Relaxed structures: Pmmn Cu3Ge(100) on R-3c InF3(0001)

2 cells of Cu3Ge(100) on 2 of InF3(0001), with [010] along [11-20]; the film is strained by −2.6% and −2.6% in the plane and +2.8% along its normal. The learned potential PET-MAD placed the film on the substrate, for up to three pairs of terminations. DFT then relaxed up to 6 Å on each side of the interface, with the rest of the substrate held and the rest of the film rigid, and the same atoms of each slab alone.

The interface (36 Cu, 48 F, 12 Ge and 16 In atoms), relaxed in r2SCAN+rVV10:
112
Lattice="-2.5413 4.4017 0 -7.6241 -4.4017 0 0 0 44.8" pbc="T T F"
F -7.574 -0.059 7.001
F -2.084 1.088 7.103
F -2.796 3.577 7.107
F -5.333 1.786 7.241
F -6.876 -2.542 7.26
F -4.351 -0.766 7.417
In -8.661 -1.655 7.853
In -4.901 -2.673 8.007
In -2.245 -0.776 7.951
F -8.604 -0.086 9.354
F -5.869 -1.537 9.542
F -0.878 1.467 9.513
F -3.448 3.019 9.5
F -3.274 -0.027 9.647
F -6.116 1.396 9.619
In -5.061 -0.015 10.726
In -0.014 0.021 10.771
F -6.756 -2.97 11.973
F -4.277 -1.467 11.973
F -6.756 0.036 11.973
F -1.673 0.036 11.973
F -4.215 1.431 11.973
F -1.736 2.934 11.973
In -5.083 -2.934 13.208
In -2.541 1.467 13.208
F -5.951 -1.503 14.443
F -8.43 0 14.443
F -3.347 0 14.443
F -5.951 1.503 14.443
F -0.868 1.503 14.443
F -3.409 2.898 14.443
In -7.624 -1.467 15.678
In -2.541 -1.467 15.678
F -6.819 -2.934 16.913
F -9.297 -1.431 16.913
F -4.215 -1.431 16.913
F -6.756 -0.036 16.913
F -1.673 -0.036 16.913
F -4.277 1.467 16.913
In -5.083 0 18.148
In 0 0 18.148
F -5.888 -1.467 19.384
F -8.492 0.036 19.384
F -3.409 0.036 19.384
F -5.951 1.431 19.384
F -0.868 1.431 19.384
F -3.347 2.934 19.384
In -5.102 -2.939 20.637
In -2.525 1.47 20.588
F -4.101 -1.469 21.698
F -1.579 0.012 21.734
F -6.842 -2.836 21.785
F -4.233 1.458 21.759
F -7.08 -0.024 21.964
F -1.831 2.752 22.091
In -4.97 2.986 22.923
In -7.71 -1.603 23.228
F -5.725 -1.476 23.917
F -3.321 0.154 23.964
F -5.911 1.561 24.103
F -3.6 3.045 24.515
F -8.012 -3.025 24.693
F -8.193 -0.372 24.811
In -5.026 -0.003 25.133
Ge -3.699 3.438 26.458
Cu -7.566 -3.078 26.725
Cu -8.802 -0.834 26.795
Cu -2.445 1.298 27.05
Cu -3.621 -0.869 27.192
Ge -7.575 1.361 27.167
Cu -6.271 -0.859 27.268
Cu -4.931 1.398 27.27
Ge -8.747 -2.269 28.96
Cu -10.045 -0.071 29.077
Cu -6.254 -2.305 29.313
Cu -7.541 -0.092 29.283
Ge -4.915 -0.078 29.329
Cu -2.396 -0.09 29.303
Cu -6.244 2.103 29.297
Cu -3.668 2.131 29.319
Cu -7.546 -3.04 31.358
Cu -8.807 -0.853 31.355
Cu -6.272 -0.839 31.423
Cu -3.707 -0.841 31.428
Ge -7.559 1.341 31.442
Cu -4.979 1.372 31.431
Cu -2.453 1.36 31.441
Ge -3.706 3.573 31.383
Ge -8.778 -2.293 33.544
Ge -4.966 -0.092 33.544
Cu -6.263 -2.31 33.569
Cu -10.078 -0.108 33.575
Cu -7.535 -0.105 33.567
Cu -2.451 -0.109 33.569
Cu -6.266 2.093 33.575
Cu -3.723 2.096 33.567
Cu -7.534 -3.021 35.678
Cu -8.79 -0.848 35.678
Cu -6.232 -0.82 35.671
Cu -3.722 -0.82 35.678
Ge -7.553 1.353 35.705
Cu -4.978 1.353 35.678
Cu -2.42 1.381 35.671
Ge -3.741 3.554 35.705
Cu -6.252 -2.289 37.793
Cu -10.06 -0.095 37.818
Cu -7.513 -0.105 37.79
Cu -2.44 -0.088 37.793
Cu -6.248 2.106 37.818
Cu -3.701 2.096 37.79
Ge -8.772 -2.287 37.926
Ge -4.96 -0.086 37.926

The strained slab of Pmmn Cu3Ge(100) alone (36 Cu and 12 Ge atoms), relaxed in r2SCAN+rVV10:
48
Lattice="-2.5413 4.4017 0 -7.6241 -4.4017 0 0 0 24" pbc="T T F"
Ge -7.554 1.337 6.519
Ge -3.742 3.538 6.519
Cu -7.534 -3.06 6.638
Cu -6.277 -0.86 6.606
Cu -3.722 -0.859 6.639
Cu -8.81 -0.849 6.639
Cu -2.465 1.34 6.606
Cu -4.998 1.352 6.639
Ge -8.785 -2.308 8.719
Ge -4.973 -0.108 8.72
Cu -6.248 -2.331 8.777
Cu -10.08 -0.121 8.769
Cu -7.537 -0.1 8.778
Cu -2.437 -0.13 8.778
Cu -6.268 2.08 8.769
Cu -3.725 2.101 8.778
Cu -7.528 -3.046 10.899
Cu -8.795 -0.851 10.9
Cu -6.263 -0.853 10.902
Cu -3.715 -0.845 10.9
Ge -7.545 1.342 10.936
Cu -4.983 1.35 10.9
Cu -2.451 1.349 10.902
Ge -3.733 3.543 10.936
Ge -8.777 -2.304 13.036
Ge -4.965 -0.103 13.036
Cu -6.262 -2.322 13.061
Cu -10.076 -0.119 13.068
Cu -7.534 -0.117 13.06
Cu -2.45 -0.121 13.061
Cu -6.264 2.082 13.068
Cu -3.722 2.084 13.06
Cu -7.532 -3.033 15.17
Cu -8.789 -0.859 15.171
Cu -6.23 -0.832 15.164
Cu -3.72 -0.832 15.17
Ge -7.551 1.341 15.198
Cu -4.977 1.342 15.171
Cu -2.418 1.369 15.164
Ge -3.74 3.542 15.198
Cu -6.251 -2.301 17.286
Cu -10.058 -0.107 17.311
Cu -7.512 -0.117 17.283
Cu -2.438 -0.1 17.286
Cu -6.246 2.094 17.311
Cu -3.7 2.084 17.283
Ge -8.771 -2.298 17.418
Ge -4.959 -0.097 17.418
